Relaxed surfaces of TaW3B4 (Pmm2)

Miller indices refer to the conventional cell with roughly a = 3.1 Å, b = 3.2 Å, c = 8.5 Å. A slab's termination, or an adsorbate's site, needn't be the most stable one. Unless it was free, the lattice is the bulk crystal's, which may come from another functional.

A (111) slab (20 B, 5 Ta and 15 W atoms), relaxed in r2SCAN with the first 16 atoms held:
40
Lattice="4.4495 0 0 2.1561 8.8139 0 0 0 24.334" pbc="T T F"
W 3.44 3.286 10.237
Ta 2.293 7.69 10.236
B 1.215 3.962 10.413
B 4.518 8.428 10.429
B 1.284 0.31 11.759
B 4.587 4.695 11.753
W 3.509 1.012 11.942
W 2.362 5.366 11.929
W 1.284 2.725 12.389
Ta 4.587 7.129 12.388
B 3.509 3.401 12.565
B 2.362 7.867 12.581
B 2.431 4.134 13.905
B 5.733 8.563 13.911
W 1.353 0.451 14.094
W 4.655 4.805 14.08
B 1.195 1.538 7.5
B 4.511 5.88 7.506
B 0.145 0.102 7.714
W 3.428 2.113 7.843
B 3.44 4.489 7.778
W 2.282 6.475 7.807
W 1.199 3.862 8.143
Ta 4.506 8.264 8.069
B 2.309 5.268 9.64
B 3.433 0.902 9.66
W 1.2 1.566 9.85
W 4.518 5.939 9.844
W 3.59 2.158 14.465
Ta 2.437 6.559 14.519
B 1.342 2.844 14.691
B 4.647 7.26 14.714
W 2.462 4.222 16.177
W 5.758 8.664 16.187
W 1.361 1.591 16.478
B 4.661 3.583 16.529
B 3.513 8.02 16.491
Ta 4.693 5.996 16.627
B 3.594 2.185 16.809
B 2.45 6.651 16.875

A (013) slab (20 B, 5 Ta and 15 W atoms), relaxed in r2SCAN with the first 12 atoms held:
40
Lattice="3.0974 0 0 0 12.8288 0 0 0 24.1937" pbc="T T F"
B 0 4.789 10.373
B 0 11.219 10.356
B 1.549 1.472 11.697
B 1.549 7.846 11.743
W 1.549 11.95 11.936
W 1.549 5.5 11.976
W 0 3.13 12.237
Ta 0 9.546 12.235
B 0 0.776 12.479
B 0 7.175 12.496
B 1.549 3.858 13.821
B 1.549 10.232 13.866
B 1.549 3.054 7.481
B 1.549 9.559 7.536
B 0 2.412 7.621
B 0 8.879 7.766
W 1.549 0.792 7.911
W 1.549 7.256 7.874
Ta 0 4.758 7.973
W 0 11.19 8.068
B 1.549 5.453 9.578
B 1.549 11.914 9.583
W 1.549 3.09 9.859
W 1.549 9.572 9.873
W 0 0.777 10.111
Ta 0 7.169 10.088
W 1.549 1.493 14.044
W 1.549 7.866 14.102
W 0 5.532 14.313
Ta 0 11.945 14.38
B 0 3.151 14.605
B 0 9.548 14.628
W 1.549 3.875 16.106
W 1.549 10.208 16.166
W 0 7.767 16.302
Ta 0 1.387 16.406
B 1.549 6.146 16.539
B 0 5.477 16.673
B 1.549 12.49 16.656
B 0 11.843 16.762

A (001) slab (8 B, 2 Ta and 6 W atoms), relaxed in r2SCAN with the first 7 atoms held:
16
Lattice="3.0974 0 0 0 3.1944 0 0 0 30.9484" pbc="T T F"
W 1.549 1.597 12.385
Ta 0 0 14.207
B 1.549 1.597 14.97
B 0 1.597 15.979
W 1.549 0 16.704
W 0 1.597 18.474
B 1.549 0 19.173
B 0 1.597 7.705
W 1.549 0 8.145
W 0 1.597 9.968
B 1.549 0 10.619
B 0 0 11.697
B 0 0 20.263
W 1.549 1.597 20.896
Ta 0 0 22.802
B 1.549 1.597 23.198

A (112) slab (24 B, 6 Ta and 18 W atoms), relaxed in r2SCAN with the first 18 atoms held:
48
Lattice="4.4495 0 0 -0.1372 9.6186 0 0 0 26.2357" pbc="T T F"
B 1.215 2.86 10.899
B 1.147 8.618 11.393
Ta 2.293 6.533 11.56
W 3.371 9.26 11.729
B 0.069 7.209 11.913
B 0.137 3.274 12.369
W 1.284 1.212 12.547
W 2.362 3.889 12.69
B 3.509 1.832 12.871
B 3.44 7.589 13.365
Ta 0.137 5.505 13.532
W 1.215 8.232 13.7
B 2.362 6.181 13.884
B 2.431 2.246 14.34
W 3.577 0.183 14.519
W 0.206 2.861 14.661
B 1.353 0.803 14.842
B 1.284 6.561 15.337
B 1.188 1.198 7.562
Ta 2.2 8.693 7.703
B 0.006 9.414 7.869
W 3.379 1.706 8.002
B 3.429 4.007 8.379
B 0.063 5.375 8.463
W 1.205 3.312 8.666
W 2.27 5.917 8.876
Ta 0.024 7.562 9.448
B 3.482 0.044 9.473
W 1.238 0.667 9.836
B 2.249 8.217 9.921
B 2.306 4.338 10.442
W 3.454 2.242 10.563
W 0.068 4.922 10.797
Ta 2.432 4.464 15.486
W 3.512 7.173 15.688
B 0.197 5.079 15.848
B 0.257 1.224 16.311
W 1.288 8.767 16.406
W 2.491 1.844 16.714
B 3.463 9.387 16.755
Ta 0.241 3.424 17.474
W 1.31 6.143 17.575
B 3.531 5.445 17.712
B 2.446 4.079 17.821
W 3.552 7.765 18.251
W 0.303 0.645 18.418
B 2.479 0.068 18.456
B 1.323 8.244 18.706

A (110) slab (20 B, 5 Ta and 15 W atoms), relaxed in r2SCAN with the first 16 atoms held:
40
Lattice="4.4495 0 0 0 8.5287 0 0 0 24.9066" pbc="T T F"
B 3.44 1.77 10.786
W 1.215 2.495 10.786
W 3.44 4.265 10.786
B 1.215 4.965 10.786
B 2.362 0.761 11.897
B 0.137 6.011 11.897
W 2.362 6.705 11.897
Ta 0.137 8.527 11.897
B 1.284 1.77 13.009
W 3.509 2.495 13.009
W 1.284 4.265 13.009
B 3.509 4.965 13.009
B 0.206 0.761 14.121
B 2.431 6.011 14.121
W 0.206 6.705 14.121
Ta 2.431 8.527 14.121
B 2.261 0.675 7.435
B 0.033 6.101 7.459
Ta 0.027 8.501 7.508
W 2.263 6.73 7.642
B 3.439 4.812 8.105
B 1.209 1.903 8.19
W 3.418 2.455 8.616
W 1.195 4.308 8.614
B 0.071 0.729 9.684
B 2.297 6.03 9.725
W 0.055 6.746 9.729
Ta 2.282 8.514 9.688
B 3.593 1.799 15.175
W 1.376 2.509 15.19
W 3.602 4.226 15.175
B 1.348 4.957 15.184
W 2.445 6.659 16.302
Ta 0.223 0.025 16.364
B 0.193 6.156 16.784
B 2.422 0.542 16.856
W 3.6 2.514 17.25
W 1.365 4.231 17.255
B 3.606 4.875 17.443
B 1.387 1.872 17.457

A (102) slab (40 B, 10 Ta and 30 W atoms), relaxed in r2SCAN with the first 32 atoms held:
80
Lattice="6.3888 0 0 0 10.541 0 0 0 27.4437" pbc="T T F"
Ta 0 5.079 11.434
Ta 3.194 5.079 11.434
W 1.597 10.352 11.436
W 4.792 10.352 11.436
W 1.597 2.695 11.617
W 4.792 2.695 11.617
W 0 8.009 11.649
W 3.194 8.009 11.649
B 0 1.223 12.462
B 3.194 1.223 12.462
B 1.597 6.512 12.475
B 4.792 6.512 12.475
B 1.597 4.786 13.136
B 4.792 4.786 13.136
B 0 10.007 13.1
B 3.194 10.007 13.1
Ta 0 3.259 13.941
Ta 3.194 3.259 13.941
W 1.597 8.531 13.942
W 4.792 8.531 13.942
W 1.597 0.875 14.123
W 4.792 0.875 14.123
W 0 6.189 14.155
W 3.194 6.189 14.155
B 1.597 4.692 14.982
B 4.792 4.692 14.982
B 0 9.944 14.968
B 3.194 9.944 14.968
B 1.597 2.966 15.642
B 4.792 2.966 15.642
B 0 8.187 15.606
B 3.194 8.187 15.606
B 6.385 4.889 7.771
B 1.598 10.284 7.829
B 6.385 3.227 8.156
B 1.594 8.608 8.173
B 3.192 3.147 8.272
B 4.797 8.497 8.283
Ta 0.004 6.942 8.792
W 1.613 1.643 8.891
Ta 3.203 6.984 8.892
W 4.768 1.693 9.003
W 1.629 4.522 9.13
W 4.754 4.534 9.128
W 3.26 9.844 9.152
W 6.32 9.841 9.157
B 0.003 3.068 9.974
B 3.185 3.058 10.03
B 4.798 8.329 10.037
B 1.596 8.381 9.988
B 0.009 1.302 10.55
B 3.181 1.283 10.578
B 1.591 6.608 10.553
B 4.801 6.586 10.573
Ta 0.015 1.437 16.436
Ta 3.178 1.434 16.44
W 1.575 6.719 16.431
W 4.815 6.712 16.434
W 4.8 9.615 16.64
W 0.011 4.401 16.675
W 3.185 4.381 16.654
W 1.587 9.624 16.656
B 1.588 2.831 17.537
B 4.798 2.859 17.451
B 0.01 8.099 17.539
B 3.189 8.147 17.463
B 3.186 6.313 18.012
B 4.796 1.048 18.065
B 1.59 1.091 18.238
B 0.013 6.315 18.311
W 1.647 4.841 18.877
W 4.744 4.85 18.862
W 3.29 2.525 19.047
W 1.673 7.733 19.034
W 4.718 7.726 19.013
Ta 3.235 10.12 18.988
Ta 6.344 10.11 19.002
W 6.296 2.539 19.056
B 4.794 1.066 19.832
B 3.194 6.238 19.774

A (106) slab (32 B, 8 Ta and 24 W atoms), relaxed in r2SCAN with the first 24 atoms held:
64
Lattice="3.1944 0 0 0 20.4477 0 0 0 25.0002" pbc="T T F"
W 1.597 8.151 11.046
B 0 9.851 11.036
Ta 0 18.374 11.044
B 1.597 20.1 11.091
B 0 11.695 11.341
W 1.597 13.392 11.326
B 1.597 1.48 11.362
W 0 3.19 11.375
W 1.597 5.336 12.338
B 0 7.036 12.328
Ta 0 15.559 12.336
B 1.597 17.285 12.383
B 0 8.88 12.633
W 1.597 10.577 12.618
W 0 0.375 12.667
B 1.597 19.113 12.654
W 1.597 2.521 13.63
B 0 4.221 13.619
Ta 0 12.744 13.628
B 1.597 14.47 13.674
B 0 6.065 13.925
W 1.597 7.762 13.91
B 1.597 16.298 13.946
W 0 18.008 13.959
W 1.597 1.316 7.611
W 0 11.577 7.63
B 1.597 10.057 7.72
B 0 20.234 7.67
Ta 0 3.598 8.446
W 1.597 13.737 8.514
B 0 15.501 8.541
B 1.597 5.338 8.596
W 0 8.799 8.787
B 0 17.285 8.817
W 1.597 18.989 8.763
B 1.597 7.125 8.901
B 1.597 2.472 9.749
Ta 0 0.759 9.779
W 1.597 10.997 9.778
B 0 12.669 9.754
W 1.597 16.212 10.016
B 1.597 4.31 10.089
W 0 6.038 10.063
B 0 14.515 10.064
B 0 1.379 14.877
B 1.597 11.635 14.908
W 1.597 20.103 14.945
Ta 0 9.896 14.975
B 0 3.242 15.228
W 1.597 4.923 15.19
B 1.597 13.492 15.239
W 0 15.189 15.228
B 1.597 8.814 16.135
B 0 19.036 16.123
W 1.597 17.355 16.22
Ta 0 7.123 16.291
B 0 0.388 16.404
W 1.597 2.099 16.402
B 1.597 10.683 16.43
W 0 12.39 16.462
B 1.597 5.792 17.319
B 0 16.105 17.302
W 1.597 14.587 17.363
Ta 0 4.249 17.458

A (104) slab (24 B, 6 Ta and 18 W atoms), relaxed in r2SCAN with the first 16 atoms held:
48
Lattice="3.1944 0 0 0 15.0412 0 0 0 24.306" pbc="T T F"
W 0 4.975 11.007
W 1.597 12.465 10.963
B 1.597 1.44 11.335
B 1.597 3.288 11.288
B 0 8.927 11.285
B 0 10.796 11.269
W 1.597 7.255 11.587
Ta 0 14.774 11.585
W 1.597 9.914 12.719
W 0 2.424 12.763
B 1.597 0.737 13.044
B 0 6.375 13.041
B 0 8.245 13.026
B 1.597 13.93 13.091
W 1.597 4.703 13.343
Ta 0 12.222 13.341
W 1.597 2.485 7.61
W 0 10.052 7.648
B 0 0.884 7.82
B 1.597 6.616 7.908
B 1.597 8.454 7.852
B 0 14.062 7.867
Ta 0 4.878 8.056
W 1.597 12.342 8.138
W 0 7.54 9.223
W 1.597 15.003 9.176
B 1.597 3.998 9.545
B 0 11.477 9.542
B 0 13.357 9.535
B 1.597 5.863 9.555
Ta 0 2.302 9.816
W 1.597 9.811 9.826
W 1.597 7.352 14.484
W 0 14.922 14.533
B 0 3.794 14.771
B 0 5.688 14.781
B 1.597 11.337 14.783
B 1.597 13.238 14.799
W 1.597 2.132 15.147
Ta 0 9.644 15.17
W 1.597 4.789 16.151
W 0 12.332 16.194
B 0 3.094 16.442
B 0 1.246 16.531
B 1.597 8.717 16.519
B 1.597 10.67 16.454
W 1.597 14.672 16.695
Ta 0 7.108 16.81

A (014) slab (24 B, 6 Ta and 18 W atoms), relaxed in r2SCAN with the first 18 atoms held:
48
Lattice="3.0974 0 0 0 15.3625 0 0 0 25.2845" pbc="T T F"
W 0 6.931 10.741
W 1.549 2.92 10.997
B 0 4.633 11.307
B 1.549 14.191 11.373
Ta 0 0.58 11.625
W 1.549 11.9 11.929
B 1.549 7.872 12.209
B 0 13.631 12.212
W 0 9.588 12.514
W 1.549 5.577 12.77
B 1.549 1.485 13.146
B 0 7.29 13.08
Ta 0 3.237 13.399
W 1.549 14.556 13.702
B 0 0.925 13.986
B 1.549 10.528 13.983
W 0 12.245 14.288
W 1.549 8.234 14.544
W 1.549 13.075 7.68
B 1.549 8.858 7.805
B 0 14.595 7.944
B 0 8.239 8.023
Ta 0 10.616 8.07
W 1.549 6.673 8.546
B 1.549 2.56 8.707
W 0 4.284 9.026
W 1.549 0.291 9.196
B 0 1.986 9.236
B 1.549 11.503 9.571
Ta 0 13.232 9.891
W 1.549 9.185 10.155
B 1.549 5.197 10.431
B 0 10.89 10.452
B 1.549 4.18 14.933
B 0 9.941 14.877
Ta 0 5.926 15.194
W 1.549 1.872 15.425
B 0 3.571 15.756
B 1.549 13.155 16.128
W 0 14.831 16.089
W 1.549 10.868 16.256
B 0 12.582 16.603
Ta 0 8.421 16.894
W 1.549 4.416 17.207
B 1.549 0.539 17.34
B 1.549 6.74 17.397
W 0 2.036 17.64
B 0 6.118 17.576

A (014) slab (24 B, 6 Ta and 18 W atoms), relaxed in r2SCAN with the first 18 atoms held:
48
Lattice="3.0974 0 0 0 15.3625 0 0 0 25.2375" pbc="T T F"
Ta 0 7.972 10.694
W 1.549 3.929 10.997
B 0 5.66 11.28
B 1.549 15.263 11.278
W 0 1.617 11.583
W 1.549 12.969 11.839
B 0 14.682 12.148
B 1.549 8.877 12.215
Ta 0 10.629 12.467
W 1.549 6.586 12.77
B 1.549 2.558 13.051
B 0 8.317 13.054
W 0 4.274 13.356
W 1.549 0.263 13.612
B 0 1.976 13.922
B 1.549 11.534 13.988
Ta 0 13.286 14.241
W 1.549 9.243 14.544
W 1.549 14.077 7.653
B 1.549 10.009 7.812
B 0 0.223 7.937
B 0 9.369 8.113
W 0 11.703 8.117
W 1.549 7.776 8.471
B 1.549 3.512 8.673
Ta 0 5.297 8.903
W 1.549 1.276 9.209
B 0 2.969 9.151
B 1.549 12.606 9.527
W 0 14.305 9.857
W 1.549 10.314 10.13
B 1.549 6.211 10.396
B 0 11.978 10.398
B 1.549 5.247 14.824
B 0 10.967 14.832
W 0 6.971 15.082
W 1.549 2.925 15.351
B 0 4.625 15.682
Ta 0 0.529 16.14
B 1.549 14.122 16.208
W 1.549 11.827 16.261
B 0 13.531 16.596
W 0 9.43 16.748
W 1.549 5.57 17.062
B 1.549 7.872 17.228
B 1.549 1.718 17.328
B 0 7.229 17.431
Ta 0 3.241 17.711

A (105) slab (28 B, 7 Ta and 21 W atoms), relaxed in r2SCAN with the first 20 atoms held:
56
Lattice="3.1944 0 0 0 17.6799 0 0 0 25.463" pbc="T T F"
B 1.597 0.412 11.208
W 0 3.961 11.233
B 1.597 2.255 11.345
Ta 0 16.367 11.287
B 0 7.866 11.902
W 1.597 11.419 11.932
W 1.597 6.172 12.036
B 0 9.727 12.072
W 0 1.248 12.727
B 1.597 15.378 12.702
Ta 0 13.654 12.781
B 1.597 17.222 12.839
B 0 5.153 13.396
W 1.597 8.705 13.427
W 1.597 3.459 13.531
B 0 7.014 13.566
B 1.597 12.665 14.196
W 0 16.215 14.221
Ta 0 10.941 14.275
B 1.597 14.508 14.333
W 1.597 1.815 7.62
B 0 0.295 7.785
Ta 0 4.16 8.29
B 1.597 5.902 8.314
B 1.597 7.741 8.441
W 0 9.352 8.392
B 0 13.321 9.001
W 1.597 16.816 8.967
W 1.597 11.573 9.107
B 0 15.123 9.149
B 1.597 3.125 9.666
W 0 6.695 9.715
Ta 0 1.421 9.817
B 1.597 4.99 9.882
B 0 10.581 10.419
W 1.597 14.141 10.421
W 1.597 8.893 10.538
B 0 12.45 10.592
B 0 2.415 14.866
W 1.597 5.981 14.933
W 1.597 0.707 15.059
B 0 4.294 15.062
B 1.597 9.92 15.621
W 0 13.499 15.692
Ta 0 8.2 15.842
B 1.597 11.811 15.825
W 1.597 3.26 16.333
B 0 17.403 16.308
B 0 1.544 16.454
W 1.597 15.73 16.525
B 1.597 7.142 17.092
W 0 10.789 17.121
Ta 0 5.508 17.218
B 1.597 9.098 17.217
B 0 14.559 17.696
W 1.597 13.052 17.867

A (103) slab (20 B, 5 Ta and 15 W atoms), relaxed in r2SCAN with the first 16 atoms held:
40
Lattice="3.1944 0 0 0 12.6128 0 0 0 25.0962" pbc="T T F"
B 1.597 5.141 10.636
W 1.597 1.111 10.827
Ta 0 3.484 11.122
B 0 12.114 11.363
B 0 10.265 11.639
W 0 6.313 11.914
W 1.597 8.651 12.171
B 1.597 4.682 12.427
B 1.597 2.859 12.731
W 1.597 11.442 12.921
Ta 0 1.202 13.216
B 0 9.832 13.457
B 0 7.983 13.733
W 0 4.031 14.008
W 1.597 6.369 14.265
B 1.597 2.4 14.521
B 0 2.208 7.645
W 0 10.859 7.878
W 1.597 0.593 8.05
B 1.597 9.323 8.312
B 1.597 7.512 8.622
W 1.597 3.352 8.762
Ta 0 5.834 9.001
B 0 1.8 9.339
B 0 12.536 9.557
W 0 8.605 9.795
W 1.597 10.936 10.079
B 1.597 6.988 10.358
B 1.597 0.533 14.769
W 1.597 9.152 15.028
Ta 0 11.512 15.377
B 0 7.56 15.557
B 0 5.674 15.76
W 0 1.682 16.042
W 1.597 4.085 16.351
B 1.597 0.079 16.515
B 1.597 10.788 16.841
W 1.597 6.834 17.035
Ta 0 9.246 17.362
B 0 5.255 17.452

A (015) slab (28 B, 7 Ta and 21 W atoms), relaxed in r2SCAN with the first 24 atoms held:
56
Lattice="3.0974 0 0 0 18.1065 0 0 0 24.785" pbc="T T F"
W 1.549 3.886 10.459
W 1.549 12.914 10.507
B 0 5.622 10.6
B 0 14.665 10.62
B 1.549 8.933 11.181
B 1.549 17.958 11.234
Ta 0 1.619 11.314
W 0 10.671 11.316
W 1.549 6.704 11.964
W 1.549 15.732 12.012
B 0 8.44 12.104
B 0 17.482 12.124
B 1.549 2.669 12.739
B 1.549 11.751 12.686
Ta 0 4.437 12.819
W 0 13.489 12.821
W 1.549 0.443 13.516
W 1.549 9.522 13.469
B 0 2.194 13.629
B 0 11.258 13.609
B 1.549 5.487 14.244
B 1.549 14.569 14.19
Ta 0 7.255 14.323
W 0 16.307 14.326
W 1.549 7.421 7.674
W 1.549 16.528 7.655
B 0 8.949 7.817
B 0 18.069 7.764
B 1.549 3.341 8.205
B 1.549 12.292 8.232
Ta 0 14.1 8.287
W 0 5.102 8.358
B 0 2.826 8.774
B 0 11.798 8.764
W 1.549 1.129 8.908
W 1.549 10.114 8.986
B 1.549 6.125 9.679
B 1.549 15.139 9.686
Ta 0 16.889 9.835
W 0 7.849 9.851
W 1.549 12.33 14.949
W 1.549 3.271 14.973
B 0 4.987 15.125
B 0 14.051 15.122
W 0 0.944 15.863
Ta 0 10.009 15.968
B 1.549 17.396 16.084
B 1.549 8.246 16.24
W 1.549 15.131 16.398
W 1.549 5.957 16.485
B 0 16.873 16.603
B 0 7.692 16.656
B 1.549 2.128 17.01
B 1.549 11.313 17.029
W 0 3.64 17.166
Ta 0 12.863 17.266

A (102) slab (20 B, 5 Ta and 15 W atoms), relaxed in r2SCAN with the first 12 atoms held:
40
Lattice="3.1944 0 0 0 10.541 0 0 0 26.8059" pbc="T T F"
B 0 1.223 11.824
B 1.597 6.512 11.838
B 1.597 4.786 12.498
B 0 10.007 12.462
Ta 0 3.259 13.303
W 1.597 8.531 13.304
W 1.597 0.875 13.485
W 0 6.189 13.517
B 1.597 4.692 14.344
B 0 9.944 14.33
B 1.597 2.966 15.004
B 0 8.187 14.968
B 0 3.164 7.641
B 1.597 8.526 7.643
Ta 0 6.977 8.221
W 1.597 1.69 8.343
W 1.597 4.495 8.514
W 0 9.818 8.517
B 0 3.081 9.392
B 1.597 8.356 9.381
B 0 1.298 9.95
B 1.597 6.606 9.939
Ta 0 5.093 10.768
W 1.597 10.35 10.762
W 1.597 2.693 11.004
W 0 7.997 11.017
Ta 0 1.431 15.802
W 1.597 6.719 15.785
W 0 4.37 16.032
W 1.597 9.608 16.043
B 1.597 2.858 16.843
B 0 8.127 16.849
B 1.597 1.068 17.447
B 0 6.326 17.398
W 1.597 4.879 18.288
W 1.597 7.674 18.443
Ta 0 10.143 18.421
W 0 2.48 18.472
B 0 6.229 19.141
B 1.597 1.072 19.185

A (015) slab (28 B, 7 Ta and 21 W atoms), relaxed in r2SCAN with the first 24 atoms held:
56
Lattice="3.0974 0 0 0 18.1065 0 0 0 26.2897" pbc="T T F"
B 1.549 8.933 11.181
B 1.549 17.958 11.234
Ta 0 1.619 11.314
W 0 10.671 11.316
W 1.549 6.704 11.964
W 1.549 15.732 12.012
B 0 8.44 12.104
B 0 17.482 12.124
B 1.549 2.669 12.739
B 1.549 11.751 12.686
Ta 0 4.437 12.819
W 0 13.489 12.821
W 1.549 0.443 13.516
W 1.549 9.522 13.469
B 0 2.194 13.629
B 0 11.258 13.609
B 1.549 5.487 14.244
B 1.549 14.569 14.19
Ta 0 7.255 14.323
W 0 16.307 14.326
W 1.549 3.261 15.021
W 1.549 12.34 14.973
B 0 5.012 15.134
B 0 14.075 15.114
W 1.549 16.468 7.646
B 0 18.009 7.8
B 1.549 12.314 8.203
Ta 0 14.093 8.297
B 0 11.719 8.474
W 1.549 1.117 9.005
W 1.549 10.214 9.156
B 0 2.747 9.256
B 1.549 6.144 9.707
B 1.549 15.123 9.699
Ta 0 16.887 9.849
W 0 7.882 9.866
B 0 5.612 10.27
W 1.549 3.907 10.386
W 1.549 12.866 10.51
B 0 14.594 10.641
B 1.549 8.325 15.766
Ta 0 10.096 15.847
W 0 0.969 15.895
B 1.549 17.392 16.092
W 1.549 15.122 16.419
W 1.549 6.065 16.494
B 0 7.808 16.639
B 0 16.857 16.604
B 1.549 2.147 17.015
W 0 3.729 17.32
Ta 0 12.744 17.293
W 1.549 8.778 17.999
B 1.549 11.117 17.963
B 0 10.519 18.196
B 1.549 4.947 18.502
W 0 6.472 18.681

A (113) slab (24 B, 6 Ta and 18 W atoms), relaxed in r2SCAN with the first 16 atoms held:
48
Lattice="4.4495 0 0 2.0189 10.8278 0 0 0 24.32" pbc="T T F"
W 1.147 2.675 10.955
Ta 2.156 8.087 10.953
B 4.449 4.735 11.155
B 5.459 10.167 11.169
B 3.371 3.225 11.385
B 4.381 8.687 11.423
W 2.225 5.281 11.582
W 3.234 10.738 11.615
W 3.44 1.305 12.706
Ta 4.449 6.717 12.705
B 2.293 3.365 12.906
B 3.303 8.797 12.92
B 1.215 1.855 13.137
B 2.225 7.317 13.174
W 4.518 3.911 13.334
W 5.528 9.368 13.367
Ta 0.023 0.094 7.55
B 3.334 2.165 7.73
W 1.04 5.477 7.665
B 4.354 7.493 7.699
B 2.265 0.764 7.836
B 3.288 6.088 7.761
W 1.075 2.655 8.248
W 2.101 7.979 8.22
W 3.322 4.051 9.122
Ta 4.327 9.484 9.058
B 1.173 0.741 9.463
B 2.203 6.127 9.455
B 2.101 10.052 9.649
B 1.098 4.601 9.657
W 3.377 1.274 9.91
W 4.389 6.635 9.904
Ta 2.278 5.343 14.423
W 3.303 10.768 14.403
B 4.575 1.991 14.652
B 5.593 7.422 14.654
B 3.462 0.466 14.855
B 4.48 5.873 14.892
W 2.357 2.539 15.159
W 3.4 7.973 15.208
W 5.601 9.395 16.068
Ta 4.587 3.932 16.179
B 2.4 0.469 16.549
B 3.444 5.933 16.517
W 0.204 1.038 16.627
B 2.353 4.549 16.632
B 3.37 9.873 16.597
W 1.236 6.543 16.66

A (205) slab (36 B, 9 Ta and 27 W atoms), relaxed in r2SCAN with the first 32 atoms held:
72
Lattice="3.1944 0 0 0 23.039 0 0 0 25.8976" pbc="T T F"
B 1.597 7.919 10.89
W 0 21.763 10.909
W 1.597 1.076 10.952
B 0 14.929 10.979
W 1.597 3.923 11.446
B 0 13.113 11.422
Ta 0 6.313 11.524
B 1.597 20.185 11.568
B 1.597 18.397 12.036
B 0 2.369 12.126
W 0 9.203 12.055
W 1.597 11.554 12.099
B 0 0.553 12.569
W 1.597 14.402 12.592
B 1.597 7.625 12.715
Ta 0 16.792 12.67
B 1.597 5.837 13.183
W 0 19.681 13.202
W 1.597 22.033 13.245
B 0 12.847 13.273
W 1.597 1.841 13.739
B 0 11.031 13.716
Ta 0 4.231 13.817
B 1.597 18.103 13.861
W 0 7.121 14.349
B 1.597 16.315 14.33
B 0 0.287 14.419
W 1.597 9.472 14.392
W 1.597 12.32 14.886
B 0 21.51 14.862
B 1.597 5.543 15.008
Ta 0 14.71 14.964
B 1.597 22.617 7.634
Ta 0 20.981 8.061
B 0 4.752 8.175
W 1.597 18.552 8.17
W 0 0.781 8.62
W 1.597 3.203 8.707
B 0 17.052 8.745
B 1.597 10.078 8.786
W 1.597 5.977 9.199
Ta 0 8.471 9.189
B 0 15.268 9.198
B 1.597 22.277 9.338
B 1.597 20.459 9.71
W 0 11.278 9.785
B 0 4.474 9.903
W 1.597 13.678 9.856
B 0 2.64 10.271
W 1.597 16.478 10.29
Ta 0 18.885 10.369
B 1.597 9.719 10.487
B 1.597 3.687 15.397
W 0 17.615 15.493
B 0 10.77 15.577
W 1.597 19.941 15.571
B 0 8.918 15.937
W 1.597 22.726 15.972
B 1.597 16.041 16.134
Ta 0 2.116 16.207
B 1.597 14.156 16.54
W 0 4.98 16.579
B 0 21.162 16.638
W 1.597 7.388 16.662
B 1.597 3.492 17.12
W 1.597 10.153 17.121
B 0 19.401 17.126
Ta 0 12.616 17.365
B 0 8.635 17.66
W 0 15.498 17.699
W 1.597 17.882 17.661
B 1.597 14.009 18.266

A (211) slab (32 B, 8 Ta and 24 W atoms), relaxed in r2SCAN with the first 24 atoms held:
64
Lattice="7.1001 0 0 -2.8744 8.6418 0 0 0 25.509" pbc="T T F"
B -0.172 3.608 10.776
B -1.609 7.906 10.78
Ta -0.172 1.125 11.182
W -1.609 5.444 11.182
W 1.941 3.036 11.576
W 0.504 7.303 11.585
B 1.941 0.485 11.993
B 0.504 4.866 11.983
B 4.054 3.833 12.152
B 2.616 8.131 12.155
Ta 4.054 1.35 12.557
W 2.616 5.668 12.558
W -0.934 3.26 12.951
W -2.371 7.528 12.96
B 6.166 0.71 13.368
B 4.729 5.091 13.358
B 1.179 4.057 13.527
B -0.258 8.356 13.531
Ta 1.179 1.575 13.933
W -0.258 5.893 13.933
W 3.292 3.485 14.327
W 1.855 7.753 14.335
B 3.292 0.935 14.743
B 1.855 5.315 14.733
W 3.475 2.377 7.672
W 2.051 6.605 7.707
B 2.086 4.104 7.879
B 0.625 8.318 7.857
B 5.526 3.103 8.031
B 4.11 7.348 8.036
Ta 5.544 0.686 8.407
W 4.13 5.006 8.512
B -0.796 4.481 8.842
B 0.61 0.108 8.911
W 0.554 2.609 8.901
W -0.884 6.882 8.916
B 2.689 3.379 9.449
B 1.265 7.678 9.448
Ta 2.69 0.909 9.731
W 1.224 5.231 9.757
W 4.824 2.799 10.268
W 3.393 7.091 10.272
B 4.819 0.279 10.596
B 3.385 4.645 10.593
B 5.404 4.272 14.909
B 3.961 8.585 14.914
W 3.957 6.115 15.239
Ta 5.402 1.808 15.269
W 0.432 3.68 15.77
W -1.008 7.992 15.773
B 0.417 1.189 16.092
B -1.004 5.541 16.061
B 3.954 0.141 16.501
B 2.51 4.474 16.568
W 1.144 6.338 16.59
Ta 2.54 2.007 16.705
W 4.665 3.926 16.998
W 3.223 8.21 17.012
B 4.694 1.501 17.489
B 3.244 5.845 17.485
B 1.004 0.437 17.647
B -0.406 4.84 17.619
W -1.816 6.586 17.807
Ta -0.351 2.271 17.945

A (016) slab (32 B, 8 Ta and 24 W atoms), relaxed in r2SCAN with the first 24 atoms held:
64
Lattice="3.0974 0 0 0 20.9784 0 0 0 24.972" pbc="T T F"
W 1.549 16.793 10.66
B 0 18.534 10.676
B 1.549 0.9 11.018
W 0 2.644 11.029
B 0 9.495 11.346
W 1.549 7.741 11.359
B 1.549 12.824 11.723
Ta 0 14.593 11.676
B 0 0.475 11.975
W 1.549 19.712 11.959
B 1.549 3.819 12.317
W 0 5.562 12.327
B 0 12.414 12.645
W 1.549 10.66 12.658
B 1.549 15.743 13.022
Ta 0 17.512 12.974
W 1.549 1.652 13.258
B 0 3.393 13.273
B 1.549 6.737 13.616
W 0 8.481 13.626
B 0 15.332 13.943
W 1.549 13.578 13.957
B 1.549 18.661 14.32
Ta 0 20.43 14.273
W 1.549 20.105 7.629
B 0 0.662 7.662
Ta 0 5.752 7.848
B 1.549 4.017 7.865
W 1.549 11.114 8.255
B 0 12.668 8.259
B 0 3.586 8.485
B 1.549 16.081 8.452
W 0 17.848 8.478
W 1.549 1.9 8.748
Ta 0 8.802 9.048
B 0 15.607 9.054
B 1.549 6.956 9.154
W 1.549 13.929 9.318
B 1.549 18.966 9.721
W 0 20.697 9.77
W 1.549 4.791 10.085
B 0 6.554 10.057
B 1.549 9.903 10.39
Ta 0 11.665 10.413
W 1.549 4.55 14.529
B 0 6.292 14.587
B 1.549 9.667 14.904
W 0 11.436 14.897
W 1.549 16.499 15.209
B 0 18.225 15.237
Ta 0 2.317 15.715
W 1.549 7.447 15.798
B 0 9.197 15.89
B 1.549 0.576 16.11
W 0 14.26 16.243
W 1.549 19.289 16.522
B 0 0.052 16.569
B 1.549 12.624 16.627
B 1.549 3.7 16.675
Ta 0 5.273 16.806
W 1.549 10.451 16.985
B 0 12.134 17.166
B 1.549 15.507 17.322
W 0 17.029 17.366
